Relaxed structures: Pm-3m KMgF3(110) on P42/mnm SnO2(110)

3 cells of KMgF3(110) on 3 of SnO2(110), with [1-11] along [1-10]; the film is strained by −0.6% and −1.8% in the plane and +0.9% along its normal. The learned potential PET-MAD placed the film on the substrate, for up to three pairs of terminations. DFT then relaxed up to 6 Å on each side of the interface, with the rest of the substrate held and the rest of the film rigid, and the same atoms of each slab alone.

The interface (63 F, 21 K, 21 Mg, 72 O and 36 Sn atoms), relaxed in r2SCAN+rVV10:
213
Lattice="0 6.7203 0 -9.6145 0 0 0 0 53.76" pbc="T T F"
O -6.411 0 7.025
O -3.206 0 7.025
O -0.001 0 7.025
O -8.012 2.111 8.199
O -4.807 2.111 8.199
O -1.602 2.111 8.199
O -8.013 4.6 8.196
O -4.808 4.6 8.196
O -1.603 4.6 8.196
Sn -8.012 6.716 8.191
Sn -4.808 6.716 8.191
Sn -1.603 6.716 8.191
Sn -6.411 3.356 8.461
Sn -3.206 3.356 8.461
Sn -0.001 3.356 8.461
O -9.613 6.716 9.638
O -6.408 6.716 9.638
O -3.203 6.716 9.638
O -6.41 3.359 10.454
O -3.205 3.359 10.454
O -0.001 3.359 10.454
O -8.012 1.313 11.732
O -4.807 1.313 11.732
O -1.602 1.313 11.732
O -8.012 5.403 11.733
O -4.807 5.403 11.733
O -1.603 5.403 11.733
Sn -6.41 6.718 11.685
Sn -3.205 6.718 11.685
Sn 0 6.718 11.685
Sn -8.012 3.358 11.774
Sn -4.808 3.358 11.774
Sn -1.603 3.358 11.774
O -6.41 3.36 13.031
O -3.205 3.36 13.031
O 0 3.36 13.031
O -6.41 0 13.779
O -3.205 0 13.779
O 0 0 13.779
Sn -8.012 0 15.085
Sn -4.807 0 15.085
Sn -1.602 0 15.085
O -8.012 2.054 15.085
O -4.807 2.054 15.085
O -1.602 2.054 15.085
Sn -6.41 3.36 15.085
Sn -3.205 3.36 15.085
Sn 0 3.36 15.085
O -8.012 4.666 15.085
O -4.807 4.666 15.085
O -1.602 4.666 15.085
O -6.41 0 16.391
O -3.205 0 16.391
O 0 0 16.391
O -6.41 3.36 17.139
O -3.205 3.36 17.139
O 0 3.36 17.139
Sn -6.41 0 18.445
Sn -3.205 0 18.445
Sn 0 0 18.445
O -8.012 1.306 18.445
O -4.807 1.306 18.445
O -1.602 1.306 18.445
Sn -8.012 3.36 18.445
Sn -4.807 3.36 18.445
Sn -1.602 3.36 18.445
O -8.012 5.414 18.445
O -4.807 5.414 18.445
O -1.602 5.414 18.445
O -6.41 3.36 19.751
O -3.205 3.36 19.751
O 0 3.36 19.751
O -6.41 0 20.499
O -3.205 0 20.499
O 0 0 20.499
Sn -8.016 0.002 21.775
O -4.8 2.048 21.822
O -1.604 2.05 21.823
O -8.02 2.052 21.796
Sn -6.413 3.361 21.808
Sn -3.202 3.365 21.832
Sn -0.002 3.359 21.837
O -8.024 4.67 21.801
O -4.807 4.665 21.784
O -1.594 4.665 21.792
Sn -4.804 6.715 21.783
Sn -1.601 6.716 21.783
O -9.609 0.003 23.088
O -6.421 6.708 23.078
O -3.198 6.667 23.076
O -6.434 3.387 23.834
O -3.19 3.432 23.895
O -0.009 3.37 23.916
Sn -6.402 0.048 25.092
Sn -0.01 0.09 25.111
O -8.005 1.326 25.128
O -4.736 1.284 25.128
O -1.687 1.3 25.126
O -4.847 5.435 25.146
Sn -3.199 6.629 25.101
Sn -8.017 3.4 25.231
Sn -4.828 3.358 25.183
O -1.521 5.421 25.167
Sn -1.614 3.357 25.289
O -8.041 5.501 25.378
O -6.409 3.388 26.425
O -9.589 3.264 26.603
O -3.281 3.395 26.558
F -6.182 0.378 27.082
F -0.294 0.489 27.128
F -3.035 6.122 27.133
Mg -3.328 4.449 28.333
Mg -0.105 2.063 28.375
K -3.367 1.214 28.634
K -0.163 5.313 28.623
F -1.724 3.239 28.672
F -5.07 5.293 28.68
F -8.067 0.997 28.792
K -6.531 3.112 28.818
Mg -6.538 6.53 28.796
F -0.95 0.957 29.878
F -8.941 3.196 29.916
F -2.569 5.507 29.871
F -5.657 0.933 30.049
F -4.149 3.224 29.956
F -7.42 5.377 29.995
K -1.747 3.21 31.327
Mg -1.743 6.573 31.334
K -8.203 0.964 31.424
F -3.319 0.992 31.415
Mg -4.916 2.103 31.434
Mg -8.184 4.289 31.416
K -4.891 5.418 31.408
F -0.162 5.424 31.381
F -6.556 3.184 31.458
F -5.734 0.959 32.821
F -0.93 0.957 32.783
F -8.972 3.193 32.809
F -4.14 3.211 32.822
F -7.364 5.442 32.802
F -2.548 5.441 32.776
F -8.152 0.961 34.222
K -3.345 0.961 34.222
Mg -0.14 2.081 34.222
K -6.55 3.201 34.222
F -1.743 3.201 34.222
Mg -3.345 4.321 34.222
F -4.948 5.441 34.222
K -0.14 5.441 34.222
Mg -6.55 6.561 34.222
F -5.749 0.961 35.632
F -0.942 0.961 35.632
F -8.954 3.201 35.632
F -4.146 3.201 35.632
F -7.351 5.441 35.632
F -2.544 5.441 35.632
K -8.152 0.961 37.042
F -3.345 0.961 37.042
Mg -4.948 2.081 37.042
F -6.55 3.201 37.042
K -1.743 3.201 37.042
Mg -8.152 4.321 37.042
K -4.948 5.441 37.042
F -0.14 5.441 37.042
Mg -1.743 6.561 37.042
F -5.749 0.961 38.451
F -0.942 0.961 38.451
F -8.954 3.201 38.451
F -4.146 3.201 38.451
F -7.351 5.441 38.451
F -2.544 5.441 38.451
F -8.152 0.961 39.861
K -3.345 0.961 39.861
Mg -0.14 2.081 39.861
K -6.55 3.201 39.861
F -1.743 3.201 39.861
Mg -3.345 4.321 39.861
F -4.948 5.441 39.861
K -0.14 5.441 39.861
Mg -6.55 6.561 39.861
F -5.749 0.961 41.271
F -0.942 0.961 41.271
F -8.954 3.201 41.271
F -4.146 3.201 41.271
F -7.351 5.441 41.271
F -2.544 5.441 41.271
K -8.169 0.933 42.658
F -3.341 0.968 42.685
Mg -4.951 2.075 42.699
F -6.546 3.208 42.685
K -1.759 3.174 42.658
Mg -8.156 4.315 42.699
K -4.964 5.414 42.658
F -0.136 5.448 42.685
Mg -1.746 6.555 42.699
F -5.808 0.881 43.984
F -9.012 3.122 43.984
F -2.603 5.362 43.984
F -1.01 0.868 44.231
F -4.215 3.108 44.231
F -7.419 5.348 44.231
Mg -0.114 2.125 45.446
Mg -3.319 4.365 45.446
Mg -6.524 6.605 45.446
F -8.292 0.771 45.572
F -1.882 3.011 45.572
F -5.087 5.251 45.572
K -3.433 0.87 45.714
K -6.638 3.11 45.714
K -0.228 5.351 45.714
F -5.751 0.982 46.74
F -8.956 3.222 46.74
F -2.547 5.462 46.74

The strained slab of Pm-3m KMgF3(110) alone (63 F, 21 K and 21 Mg atoms), relaxed in r2SCAN+rVV10:
105
Lattice="0 6.7203 0 -9.6145 0 0 0 0 33.6" pbc="T T F"
F -5.738 0.996 7.119
F -8.943 3.237 7.12
F -2.531 5.479 7.122
K -3.432 0.873 8.124
K -6.636 3.11 8.121
K -0.225 5.353 8.124
F -8.286 0.781 8.274
F -1.877 3.02 8.273
F -5.082 5.259 8.272
Mg -0.115 2.128 8.391
Mg -3.319 4.368 8.391
Mg -6.524 6.607 8.39
F -1.018 0.861 9.593
F -4.223 3.101 9.593
F -7.427 5.342 9.593
F -5.818 0.868 9.872
F -9.025 3.108 9.873
F -2.616 5.348 9.874
F -3.345 0.966 11.15
Mg -4.954 2.076 11.137
F -6.55 3.206 11.149
Mg -8.159 4.316 11.137
F -0.14 5.446 11.149
Mg -1.75 6.556 11.138
K -8.168 0.94 11.178
K -1.758 3.18 11.18
K -4.965 5.42 11.179
F -0.927 0.982 12.53
F -4.133 3.222 12.53
F -7.337 5.462 12.53
F -5.733 0.984 12.601
F -8.938 3.225 12.601
F -2.528 5.465 12.602
F -8.153 0.962 13.981
K -3.345 0.962 13.981
Mg -0.141 2.082 13.981
K -6.55 3.202 13.981
F -1.743 3.202 13.981
Mg -3.345 4.322 13.981
F -4.948 5.442 13.981
K -0.141 5.442 13.981
Mg -6.55 6.562 13.981
F -5.749 0.962 15.391
F -0.942 0.962 15.391
F -8.954 3.202 15.391
F -4.146 3.202 15.391
F -7.351 5.442 15.391
F -2.544 5.442 15.391
K -8.153 0.962 16.801
F -3.345 0.962 16.801
Mg -4.948 2.082 16.801
F -6.55 3.202 16.801
K -1.743 3.202 16.801
Mg -8.153 4.322 16.801
K -4.948 5.442 16.801
F -0.141 5.442 16.801
Mg -1.743 6.562 16.801
F -5.749 0.962 18.211
F -0.942 0.962 18.211
F -8.954 3.202 18.211
F -4.146 3.202 18.211
F -7.351 5.442 18.211
F -2.544 5.442 18.211
F -8.153 0.962 19.62
K -3.345 0.962 19.62
Mg -0.141 2.082 19.62
K -6.55 3.202 19.62
F -1.743 3.202 19.62
Mg -3.345 4.322 19.62
F -4.948 5.442 19.62
K -0.141 5.442 19.62
Mg -6.55 6.562 19.62
F -5.749 0.962 21.03
F -0.942 0.962 21.03
F -8.954 3.202 21.03
F -4.146 3.202 21.03
F -7.351 5.442 21.03
F -2.544 5.442 21.03
K -8.169 0.935 22.417
F -3.341 0.969 22.444
F -6.546 3.209 22.444
K -1.759 3.175 22.417
K -4.964 5.415 22.417
F -0.136 5.449 22.444
Mg -4.952 2.076 22.458
Mg -8.156 4.316 22.458
Mg -1.747 6.557 22.458
F -5.808 0.883 23.743
F -9.012 3.123 23.743
F -2.603 5.363 23.743
F -1.01 0.869 23.99
F -4.215 3.11 23.99
F -7.419 5.35 23.99
Mg -0.114 2.126 25.205
Mg -3.319 4.366 25.205
Mg -6.524 6.606 25.205
F -8.292 0.772 25.332
F -1.882 3.012 25.332
F -5.087 5.253 25.332
K -3.433 0.871 25.473
K -6.638 3.112 25.473
K -0.228 5.352 25.473
F -5.752 0.983 26.5
F -8.956 3.224 26.5
F -2.547 5.464 26.5
